Relaxed structures: Im-3m Ta(110) on R-3m Sr3V2O8(0001)

10 cells of Ta(110) on 3 of Sr3V2O8(0001), with [1-13] along [1-210]; the film is strained by +3.7% and +1.6% in the plane and −2.9% along its normal. The learned potential PET-MAD placed the film on the substrate, for up to three pairs of terminations. DFT then relaxed up to 6 Å on each side of the interface, with the rest of the substrate held and the rest of the film rigid, and the same atoms of each slab alone.

The interface (O72Sr27Ta50V18), relaxed in r2SCAN+rVV10:
167
Lattice="5.5787 0 0 -2.7894 14.4939 0 0 0 43.2" pbc="T T F"
Sr 5.482 0.011 6.534
Sr 2.693 4.842 6.534
Sr -0.097 9.674 6.534
O 2.416 0.122 6.775
O -0.373 4.954 6.775
O 2.416 9.785 6.775
O 4.235 2.178 6.963
O 1.446 7.01 6.963
O -1.344 11.841 6.963
O 1.511 2.726 7.163
O -1.278 7.558 7.163
O 1.511 12.389 7.163
V 2.739 1.606 7.546
V -0.05 6.438 7.546
V 2.739 11.269 7.546
O 2.981 4.674 8.813
O 0.192 9.505 8.813
O -2.598 14.337 8.813
Sr -0.165 3.414 8.951
Sr 2.624 8.245 8.951
Sr -0.165 13.076 8.951
O 2.885 1.289 9.219
O 0.095 6.12 9.219
O 2.885 10.952 9.219
V 5.573 0.002 10.492
V 2.784 4.833 10.492
V -0.006 9.664 10.492
O -0.07 1.635 10.986
O 1.397 3.991 11.024
O 2.719 6.466 10.986
O -1.392 8.823 11.024
O -0.07 11.297 10.986
O 1.397 13.654 11.024
O 4.156 4.078 11.158
O 1.367 8.909 11.158
O -1.423 13.741 11.158
Sr 2.789 1.61 11.631
Sr 0 6.442 11.631
Sr 2.789 11.273 11.631
Sr 0 3.221 13.051
Sr 2.789 8.052 13.051
Sr 0 12.883 13.051
O 1.395 0.806 13.649
O 4.183 0.806 13.649
O 2.789 3.22 13.649
O 1.394 5.637 13.649
O 4.185 5.637 13.649
O 0 8.051 13.649
O -1.395 10.468 13.649
O 1.395 10.468 13.649
O 2.789 12.883 13.649
V 0 0 14.234
V 2.789 4.831 14.234
V 0 9.663 14.234
O 0 3.221 15.461
O 2.789 8.052 15.461
O 0 12.883 15.461
Sr 2.789 1.61 15.697
Sr 0 6.442 15.697
Sr 2.789 11.273 15.697
O 0 0 15.933
O 2.789 4.831 15.933
O 0 9.663 15.933
V 0 3.221 17.16
V 2.789 8.052 17.16
V 0 12.883 17.16
O 2.789 0.001 17.745
O 1.395 2.415 17.745
O 4.183 2.415 17.745
O 0 4.832 17.745
O -1.394 7.247 17.745
O 1.394 7.247 17.745
O 2.789 9.664 17.745
O -1.395 12.078 17.745
O 1.395 12.078 17.745
Sr 0 0 18.343
Sr 2.789 4.831 18.343
Sr 0 9.663 18.343
Sr 2.789 1.61 19.763
Sr 0 6.442 19.763
Sr 2.789 11.273 19.763
O 4.12 3.78 20.122
O 1.322 8.685 20.205
O 3.032 6.463 20.334
O -1.467 13.404 20.333
O 0.353 1.563 20.431
O 1.289 13.977 20.397
O 1.288 4.218 20.511
O -1.557 9.181 20.54
O 0.428 11.301 20.648
V -0.037 3.177 20.881
V 2.748 8.063 20.919
V 0.053 12.952 20.996
Sr 3.05 4.741 22.273
O -0.337 7.006 22.314
O -0.559 3.215 22.476
O 2.317 8.027 22.549
Sr 0.19 9.486 22.477
O -0.12 13.257 22.642
Sr 0.405 0 22.651
O 1.843 1.918 23.429
O 2.754 12.103 23.572
O 1.409 5.297 23.864
V 0.096 6.364 23.862
O -1.585 9.58 24.127
O 4.324 5.46 24.34
O 4.398 0.944 24.415
V 2.83 1.534 24.811
Sr 0.077 3.305 24.764
Sr 2.931 7.522 24.819
V 3.188 10.915 24.78
Sr 0.845 12.941 24.824
O 0.381 7.46 25.232
O 1.49 10.3 25.231
O 1.933 0.073 25.429
O 3.065 3.209 25.462
O -1.018 11.767 25.571
Ta 1.454 10.32 27.231
Ta 0.55 7.396 27.318
Ta 2.004 0.277 27.405
Ta 2.684 3.058 27.4
Ta -1.372 11.689 27.471
Ta 5.107 1.616 27.769
Ta 3.145 6.031 27.814
Ta 3.777 8.857 27.786
Ta 0.18 4.561 27.873
Ta 1.735 13.173 27.91
Ta 2.739 11.03 29.843
Ta 3.597 0.906 29.864
Ta 1.075 2.346 29.863
Ta 4.159 3.796 29.89
Ta 1.675 5.272 29.92
Ta -0.855 6.729 29.871
Ta 2.2 8.161 29.863
Ta -0.295 9.605 29.867
Ta 0.202 12.48 29.897
Ta -2.263 13.963 29.887
Ta 2.06 0.181 32.13
Ta 5.128 1.63 32.13
Ta 2.618 3.079 32.13
Ta 0.107 4.529 32.13
Ta 3.176 5.978 32.13
Ta 0.665 7.428 32.13
Ta 3.733 8.877 32.13
Ta 1.223 10.326 32.13
Ta -1.287 11.776 32.13
Ta 1.781 13.225 32.13
Ta 3.594 0.906 34.437
Ta 1.083 2.355 34.437
Ta 4.152 3.805 34.437
Ta 1.641 5.254 34.437
Ta -0.869 6.704 34.437
Ta 2.199 8.153 34.437
Ta -0.311 9.602 34.437
Ta 2.757 11.052 34.437
Ta 0.247 12.501 34.437
Ta -2.264 13.951 34.437
Ta 2.059 0.177 36.566
Ta 5.127 1.626 36.566
Ta 2.617 3.076 36.566
Ta 0.106 4.525 36.566
Ta 3.175 5.974 36.566
Ta 0.664 7.424 36.566
Ta 3.733 8.873 36.566
Ta 1.222 10.323 36.566
Ta -1.288 11.772 36.566
Ta 1.78 13.222 36.566

The strained slab of Im-3m Ta(110) alone (Ta50), relaxed in r2SCAN+rVV10:
50
Lattice="5.5787 0 0 -2.7894 14.4939 0 0 0 22.4" pbc="T T F"
Ta 2.088 0.183 6.781
Ta 5.156 1.632 6.78
Ta 2.648 3.083 6.781
Ta 0.135 4.531 6.781
Ta 3.204 5.981 6.78
Ta 0.695 7.43 6.78
Ta 3.762 8.879 6.781
Ta 1.251 10.329 6.781
Ta -1.258 11.779 6.781
Ta 1.81 13.227 6.78
Ta 3.623 0.907 8.943
Ta 1.112 2.357 8.942
Ta 4.181 3.806 8.943
Ta 1.67 5.256 8.943
Ta -0.84 6.705 8.942
Ta 2.228 8.154 8.943
Ta -0.282 9.604 8.943
Ta 2.786 11.053 8.943
Ta 0.276 12.503 8.943
Ta -2.235 13.952 8.943
Ta 2.089 0.182 11.204
Ta 5.157 1.632 11.204
Ta 2.647 3.081 11.204
Ta 0.136 4.53 11.204
Ta 3.205 5.98 11.204
Ta 0.694 7.429 11.204
Ta 3.762 8.879 11.204
Ta 1.252 10.328 11.204
Ta -1.258 11.777 11.204
Ta 1.81 13.227 11.204
Ta 3.623 0.908 13.511
Ta 1.112 2.357 13.511
Ta 4.181 3.806 13.511
Ta 1.67 5.256 13.511
Ta -0.84 6.705 13.511
Ta 2.228 8.155 13.511
Ta -0.282 9.604 13.511
Ta 2.786 11.053 13.511
Ta 0.275 12.503 13.511
Ta -2.235 13.952 13.511
Ta 2.088 0.178 15.64
Ta 5.156 1.628 15.64
Ta 2.646 3.077 15.64
Ta 0.135 4.527 15.64
Ta 3.204 5.976 15.64
Ta 0.693 7.425 15.64
Ta 3.761 8.875 15.64
Ta 1.251 10.324 15.64
Ta -1.259 11.774 15.64
Ta 1.809 13.223 15.64
